Relaxed crystal structures

BaNb2Co2As4 (P-6m2), relaxed in r2SCAN:
{"group": "P-6m2", "cell": {"a": 3.996, "c": 13.109}, "sites": [["Ba", "1a", 0, 0, 0], ["Nb", "2h", "1/3", "2/3", 0.2792], ["Co", "2i", "2/3", "1/3", 0.3453], ["As", "2g", 0, 0, 0.4043], ["As", "2i", "2/3", "1/3", 0.1691]]}

BaNb2Co2As4 (Amm2), relaxed in r2SCAN:
{"group": "Amm2", "cell": {"a": 4.041, "b": 15.534, "c": 5.942}, "sites": [["Ba", "2a", 0, 0, 0], ["Nb", "4d", 0, 0.2434, 0.7336], ["Co", "4e", 0.5, 0.1749, 0.3985], ["As", "4d", 0, 0.1046, 0.4886], ["As", "4e", 0.5, 0.174, -0.0018]]}

BaNb2Co2As4 (Amm2), no spin, relaxed in r2SCAN:
{"group": "Amm2", "cell": {"a": 3.937, "b": 14.796, "c": 6.17}, "sites": [["Ba", "2a", 0, 0, 0], ["Nb", "4d", 0, 0.2375, 0.7268], ["Co", "4e", 0.5, 0.1719, 0.3672], ["As", "4d", 0, 0.0963, 0.4797], ["As", "4e", 0.5, 0.1775, -0.0087]]}

BaNb2Co2As4 (P-3m1), relaxed in r2SCAN:
{"group": "P-3m1", "cell": {"a": 3.997, "c": 13.129}, "sites": [["Ba", "1a", 0, 0, 0], ["Nb", "2d", "2/3", "1/3", 0.2792], ["Co", "2d", "1/3", "2/3", 0.3455], ["As", "2c", 0, 0, 0.4048], ["As", "2d", "1/3", "2/3", 0.1696]]}

BaNb2Co2As4 (Imma), relaxed in r2SCAN:
{"group": "Imma", "cell": {"a": 7.968, "b": 15.632, "c": 6.024}, "sites": [["Ba", "4d", 0.25, 0.25, 0.75], ["Nb", "8f", 0.2835, 0, 0], ["Co", "8h", 0, 0.0663, 0.1438], ["As", "8g", 0.25, 0.1392, 0.25], ["As", "8h", 0, 0.0814, 0.7569]]}

BaNb2Co2As4 (P-6m2), relaxed in r2SCAN:
{"group": "P-6m2", "cell": {"a": 3.97, "c": 13.831}, "sites": [["Ba", "1a", 0, 0, 0], ["Nb", "2g", 0, 0, 0.2928], ["Co", "2i", "2/3", "1/3", 0.2106], ["As", "2h", "1/3", "2/3", 0.1699], ["As", "2i", "2/3", "1/3", 0.3856]]}

BaNb2Co2As4 (Pmna), relaxed in r2SCAN:
{"group": "Pmna", "cell": {"a": 7.783, "b": 8.372, "c": 6.18}, "sites": [["Ba", "2c", 0.5, 0.5, 0], ["Nb", "4e", 0.2902, 0, 0], ["Co", "4h", 0, 0.1152, 0.143], ["As", "4g", 0.25, 0.2568, 0.25], ["As", "4h", 0, 0.157, 0.768]]}

BaNb2Co2As4 (Pmna), relaxed in r2SCAN:
{"group": "Pmna", "cell": {"a": 7.733, "b": 8.643, "c": 6.149}, "sites": [["Ba", "2d", 0, 0.5, 0], ["Nb", "4e", 0.2874, 0, 0], ["Co", "4h", 0, 0.111, 0.1412], ["As", "4g", 0.25, 0.252, 0.25], ["As", "4h", 0, 0.1538, 0.7584]]}

BaNb2Co2As4 (Imma), relaxed in r2SCAN:
{"group": "Imma", "cell": {"a": 7.789, "b": 16.76, "c": 6.173}, "sites": [["Ba", "4e", 0, 0.25, 0.4968], ["Nb", "8f", 0.2899, 0, 0], ["Co", "8h", 0, 0.058, 0.1425], ["As", "8g", 0.25, 0.1281, 0.25], ["As", "8h", 0, 0.078, 0.7674]]}

BaNb2Co2As4 (Pmna), no spin, relaxed in r2SCAN:
{"group": "Pmna", "cell": {"a": 7.819, "b": 8.303, "c": 6.153}, "sites": [["Ba", "2c", 0.5, 0.5, 0], ["Nb", "4e", 0.2887, 0, 0], ["Co", "4h", 0, 0.121, 0.1403], ["As", "4g", 0.25, 0.2589, 0.25], ["As", "4h", 0, 0.149, 0.7714]]}

BaNb2Co2As4 (Pmna), relaxed in r2SCAN+rVV10:
{"group": "Pmna", "cell": {"a": 7.746, "b": 8.322, "c": 6.155}, "sites": [["Ba", "2c", 0.5, 0.5, 0], ["Nb", "4e", 0.2909, 0, 0], ["Co", "4h", 0, 0.115, 0.1444], ["As", "4g", 0.25, 0.2581, 0.25], ["As", "4h", 0, 0.1591, 0.7695]]}

BaNb2Co2As4 (Imma), relaxed in r2SCAN+rVV10:
{"group": "Imma", "cell": {"a": 7.94, "b": 15.475, "c": 6.001}, "sites": [["Ba", "4d", 0.25, 0.25, 0.75], ["Nb", "8f", 0.2834, 0, 0], ["Co", "8h", 0, 0.0675, 0.1444], ["As", "8g", 0.25, 0.1411, 0.25], ["As", "8h", 0, 0.0817, 0.7571]]}

BaNb2Co2As4 (P21/m), relaxed in r2SCAN:
{"group": "P2_1/m", "cell": {"a": 9.194, "b": 3.954, "c": 10.025, "beta": 99.5}, "sites": [["Ba", "2e", 0.2477, 0.25, 0.0973], ["Nb", "2e", 0.6047, 0.25, 0.396], ["Nb", "2e", 0.9336, 0.25, 0.3612], ["Co", "2e", 0.2509, 0.25, 0.7456], ["Co", "2e", 0.8296, 0.25, 0.6061], ["As", "2e", 0.0073, 0.25, 0.8015], ["As", "2e", 0.2001, 0.25, 0.5079], ["As", "2e", 0.5885, 0.25, 0.6615], ["As", "2e", 0.6585, 0.25, 0.15]]}
